Relaxed structures from a DFT study of the aqueous cleavage of the Si-O bond of Si(OSiH3)(OH)2-OSiH3 (a cluster model of SiO2) by water (helped by H2PO4⁻); 3 further explicit waters

They can include metastable forms and fragments. Learned potentials proposed many of the starting structures.

The reactants' complex (18 H, 12 O, 1 P and 3 Si atoms, charge -1, singlet), relaxed in B3LYP-D4 in a continuum of water:
34
pbc="F F F"
O -1.02 0.942 -0.957
Si 0.346 1.56 -0.288
O 0.988 0.521 0.788
O 1.362 1.896 -1.502
Si 1.704 2.169 -3.087
O 0.042 2.948 0.498
Si -0.438 3.698 1.883
O -0.991 -0.169 2.887
O 0.538 -1.995 0.208
P -0.905 -2.46 0.261
O -1.204 -3.584 1.207
O -1.834 -1.183 0.601
O -1.42 -2.855 -1.186
O -0.627 -2.755 3.762
O -0.672 -1.051 -2.969
O 1.864 -1.711 -2.146
H -1.483 0.251 -0.428
H 0.281 -3.023 3.971
H 2.243 3.542 -3.231
H 2.719 1.186 -3.531
H 0.476 2.027 -3.905
H -0.147 5.142 1.742
H -1.893 3.497 2.086
H 0.304 3.145 3.041
H -0.159 0.153 2.493
H -0.763 -1.033 3.312
H 0.884 -0.458 0.583
H -1.613 -0.782 1.502
H -0.81 -3.141 2.868
H -1.175 -2.189 -1.906
H 0.296 -1.207 -2.846
H -0.844 -0.247 -2.436
H 2.508 -0.998 -2.023
H 1.444 -1.836 -1.257

The products' complex (18 H, 12 O, 1 P and 3 Si atoms, charge -1, singlet), relaxed in B3LYP-D4 in a continuum of water:
34
pbc="F F F"
O 0.966 -0.686 -1.964
Si 0.743 -1.127 -0.404
O -0.833 -0.842 -0.038
O 1.1 -2.697 -0.196
Si 0.734 -4.158 0.466
O -1.129 -0.054 2.481
Si -0.142 -0.735 3.626
O -0.842 2.439 1.761
O 2.025 4.179 -1.446
P 1.276 2.9 -1.281
O 1.898 1.837 -2.31
O 1.236 2.266 0.098
O -0.225 3.152 -1.774
O 1.758 -0.274 0.536
O -1.956 1.129 -1.561
O -1.08 -0.463 -3.633
H 0.203 -0.712 -2.613
H -1.027 -0.613 0.912
H 0.896 -5.197 -0.577
H 1.662 -4.432 1.588
H -0.662 -4.157 0.963
H 1.021 0.145 3.899
H -0.895 -0.957 4.886
H 0.317 -2.044 3.103
H -0.065 2.428 1.135
H -0.59 3.047 2.472
H 1.567 0.906 -2.201
H -1.029 0.931 2.276
H 1.651 0.717 0.433
H -1.643 0.439 -0.925
H -1.635 -1.249 -3.75
H -2.854 1.367 -1.286
H -0.859 2.389 -1.648
H -1.589 0.127 -3.031

An intermediate (18 H, 12 O, 1 P and 3 Si atoms, charge -1, singlet), relaxed in B3LYP-D4 in a continuum of water:
34
pbc="F F F"
O 0.058 0.297 -1.936
Si 0.01 0.951 -0.384
O 0.631 0.052 0.872
O 1.462 1.848 -0.614
Si 2.873 2.081 0.169
O -0.921 2.286 -0.048
Si -0.596 3.9 -0.027
O -0.607 -2.077 2.027
O -1.504 -2.583 -0.461
P -0.785 -3.269 -1.612
O -1.442 -4.456 -2.232
O -0.538 -2.177 -2.759
O 0.668 -3.725 -1.128
O 2.3 -1.899 -0.129
O -3.067 0.586 1.917
O -1.657 -0.003 -0.273
H 0.866 0.551 -2.406
H 1.782 -1.167 0.282
H 3.558 3.245 -0.45
H 2.674 2.372 1.613
H 3.769 0.9 0.056
H -1.85 4.58 0.376
H 0.463 4.237 0.956
H -0.192 4.39 -1.367
H -1.395 -1.912 2.566
H -0.955 -2.401 1.157
H 0.072 -0.623 1.332
H -0.325 -1.258 -2.431
H 2.847 -2.256 0.587
H 1.246 -3.01 -0.722
H -2.906 -0.07 2.614
H -2.728 1.419 2.283
H -2.192 0.203 0.543
H -1.623 -1.01 -0.371

An intermediate (18 H, 12 O, 1 P and 3 Si atoms, charge -1, singlet), relaxed in B3LYP-D4 in a continuum of water:
34
pbc="F F F"
O 1.86 0.22 -0.077
Si 0.511 -0.18 0.858
O -1.053 -0.418 0.247
O 0.744 -0.307 2.505
Si 0.304 0.483 3.872
O 0.849 -1.909 0.627
Si 1.167 -3.07 1.738
O 0.081 1.55 0.929
O -3.329 3.353 -1.722
P -2.371 2.242 -1.523
O -2.895 1.233 -0.428
O -2.178 1.451 -2.87
O -0.944 2.699 -1.049
O 1.557 1.847 -2.26
O -0.156 -0.078 -3.262
O 0.394 -2.483 -2.005
H 2.384 -0.554 -0.329
H -1.244 -1.339 0.019
H -1.166 0.685 3.925
H 0.72 -0.353 5.024
H 0.974 1.805 3.972
H 2.429 -2.818 2.48
H 0.065 -3.235 2.722
H 1.316 -4.351 0.999
H -0.529 2.215 -0.209
H 0.82 2.119 1.187
H -2.201 0.547 -0.134
H -1.394 0.793 -2.948
H 0.767 2.363 -2.015
H 1.743 1.318 -1.447
H -0.004 -0.922 -2.77
H 0.567 0.532 -2.979
H -0.367 -3.082 -2.035
H 0.578 -2.353 -1.042

An intermediate (18 H, 12 O, 1 P and 3 Si atoms, charge -1, singlet), relaxed in B3LYP-D4 in a continuum of water:
34
pbc="F F F"
O -0.491 -1.173 0.693
Si 1.091 -0.675 0.578
O 2.125 -0.763 1.88
O 1.636 -2.097 -0.188
Si 1.062 -3.595 -0.487
O 0.557 1.006 1.536
Si 1.13 1.561 3.012
O 0.937 -0.785 -3.137
O -1.652 4.173 -1.294
P -1.221 2.777 -0.999
O 0.289 2.589 -1.484
O -1.301 2.311 0.451
O -2.103 1.8 -1.905
O 1.444 0.357 -0.688
O -1.53 -0.808 -1.826
O -2.61 0.26 1.612
H -1.171 -0.632 1.165
H 2.696 -1.544 1.876
H -0.094 -3.577 -1.418
H 2.15 -4.39 -1.11
H 0.639 -4.281 0.764
H 2.57 1.88 2.938
H 0.366 2.805 3.272
H 0.854 0.587 4.088
H 0.941 -0.09 -3.812
H 0.002 -0.839 -2.834
H 0.734 1.755 -1.142
H -0.183 1.566 1.079
H 1.472 -0.103 -1.562
H -1.24 -1.058 -0.915
H -2.663 0.473 2.556
H -2.263 -1.402 -2.048
H -1.895 0.823 -1.832
H -2.281 1.088 1.181
